Relaxed structures: GaN/In0.3125Al0.25Ga0.4375N on In0.3125Al0.25Ga0.4375N(10−10)

Each layer is strained to the substrate's lattice, and an alloy is one quasirandom cell.

Bulk GaN, strained in its (10-10) plane (GaN), relaxed in r2SCAN+rVV10:
{"group": "P2_1", "cell": {"a": 3.168, "b": 5.295, "c": 3.168, "beta": 117.74}, "sites": [["Ga", "2a", 0.3325, 0.7498, 0.1678], ["N", "2a", 0.3287, 0.3752, 0.1712]]}

Bulk In0.3125Al0.25Ga0.4375N, strained in its (10-10) plane (4 Al, 7 Ga, 5 In and 16 N atoms), relaxed in r2SCAN+rVV10:
32
Lattice="10.59 0 0 0 6.55 0 0 -3.275 5.6754" pbc="T T T"
Al 3.974 1.643 0.923
N 5.92 1.648 0.913
N 0.576 1.743 0.862
N 0.763 4.823 0.912
Ga 9.219 1.657 0.953
Al 3.956 4.895 0.95
N 5.883 4.896 1.045
In 9.255 4.897 0.975
N 3.486 0.007 1.743
N 3.318 3.253 1.741
In 1.353 0.043 1.872
Ga 6.576 0.006 1.879
N 8.554 0.104 1.94
Ga 1.337 3.257 1.857
Ga 6.594 3.265 1.893
N 8.558 3.176 1.998
N 6.075 -0.111 3.742
N 6.02 3.387 3.734
In 3.956 -0.04 3.82
Ga 9.273 -0.002 3.777
N 0.665 3.321 3.778
In 3.899 3.302 3.794
Al 9.309 3.274 3.759
N 0.654 -0.038 3.888
N 8.78 1.683 4.595
N 8.67 -1.685 4.704
Ga 6.694 -1.649 4.726
Ga 1.283 1.631 4.737
In 6.661 1.65 4.729
Al 1.234 -1.625 4.759
N 3.115 -1.642 4.923
N 3.24 1.631 4.888

A superlattice of the two layers (8 Al, 46 Ga, 10 In and 64 N atoms), relaxed in r2SCAN:
128
Lattice="10.59 0 0 0 6.55 0 0 0 22.1971" pbc="T T T"
N 0.634 1.62 0.87
Ga 3.935 1.63 0.924
N 5.945 1.631 0.853
Ga 9.252 1.624 0.861
N 0.661 4.919 0.944
Ga 9.294 4.918 0.91
Ga 3.909 4.91 0.971
N 5.882 4.909 1.03
N 8.58 3.268 1.741
Ga 1.311 0.013 1.8
N 3.287 0.01 1.831
Ga 6.587 0.012 1.815
N 8.574 0 1.76
Ga 1.308 3.253 1.783
N 3.286 3.255 1.825
Ga 6.589 3.255 1.807
N 0.638 0.002 3.634
Ga 9.246 0 3.604
N 0.64 3.268 3.625
Ga 9.246 3.27 3.595
Ga 3.955 0.002 3.654
N 5.939 0.01 3.657
Ga 3.954 3.267 3.651
N 5.94 3.26 3.652
Ga 1.306 1.634 4.513
N 3.288 1.635 4.526
Ga 6.606 1.636 4.532
N 8.587 1.637 4.477
Ga 1.305 4.911 4.506
N 3.292 4.91 4.52
Ga 6.602 4.91 4.516
N 8.587 4.909 4.482
N 0.647 1.634 6.35
Ga 9.256 1.637 6.312
N 0.645 4.916 6.349
Ga 9.25 4.913 6.329
Ga 3.957 1.635 6.357
N 5.94 1.636 6.365
Ga 3.958 4.913 6.357
N 5.946 4.914 6.364
Ga 1.309 0.002 7.238
N 3.293 0 7.235
Ga 6.609 0.005 7.241
N 8.595 0.014 7.2
Ga 1.312 3.274 7.214
N 3.295 3.273 7.228
Ga 6.608 3.27 7.235
N 8.591 3.263 7.19
Ga 9.257 0.018 9.042
N 0.655 3.277 9.043
Ga 9.256 3.263 9.026
N 0.661 0.003 9.094
Ga 3.962 0.011 9.072
N 5.942 0.018 9.082
Ga 3.964 3.265 9.063
N 5.942 3.26 9.073
N 8.539 4.912 9.8
Ga 1.367 4.891 9.924
Ga 6.581 4.911 9.927
N 3.316 1.641 9.982
Ga 6.61 1.643 9.983
N 8.595 1.647 9.977
Ga 1.318 1.666 9.956
N 3.352 4.91 9.958
N 0.764 4.811 11.747
Al 4.012 4.898 11.737
Al 4.012 1.649 11.751
N 5.932 1.654 11.834
N 0.604 1.756 11.772
N 5.953 4.902 11.787
In 9.239 4.894 11.801
Ga 9.234 1.67 11.85
N 3.339 3.269 12.542
N 3.5 6.549 12.538
In 1.363 0.022 12.724
Ga 1.354 3.275 12.726
Ga 6.622 3.287 12.73
Ga 6.61 6.545 12.711
N 8.588 0.098 12.806
N 8.583 3.191 12.879
N 0.686 3.327 14.641
In 3.917 3.306 14.608
Al 9.329 3.281 14.627
N 6.036 3.403 14.565
N 6.09 6.431 14.568
In 3.97 6.511 14.629
Ga 9.299 6.546 14.639
N 0.679 6.511 14.746
In 6.675 1.653 15.549
N 8.798 1.684 15.459
Ga 1.304 1.635 15.59
Al 1.259 4.924 15.614
Ga 6.71 4.906 15.568
N 8.686 4.868 15.563
N 3.264 1.633 15.708
N 3.139 4.911 15.743
N 0.777 1.553 17.438
Al 3.987 4.918 17.422
N 5.931 4.922 17.419
N 0.6 5.011 17.389
Al 3.972 1.623 17.452
N 5.903 1.623 17.549
In 9.265 1.621 17.518
Ga 9.242 4.93 17.475
N 3.499 3.284 18.247
N 3.334 6.529 18.238
In 1.365 3.316 18.418
Ga 6.589 3.288 18.388
Ga 1.354 6.531 18.37
Ga 6.604 6.533 18.395
N 8.57 3.39 18.476
N 8.568 6.434 18.525
N 6.033 0.092 20.236
N 0.661 0.042 20.274
In 3.912 0.015 20.291
N 6.09 3.181 20.253
In 3.969 3.251 20.33
Ga 9.279 3.285 20.317
Al 9.316 6.535 20.28
N 0.652 3.235 20.439
Ga 6.702 1.62 21.202
N 8.678 1.583 21.169
N 8.834 4.964 21.222
Al 1.235 1.62 21.265
Ga 1.237 4.929 21.274
In 6.704 4.927 21.261
N 3.107 1.633 21.374
N 3.188 4.91 21.374
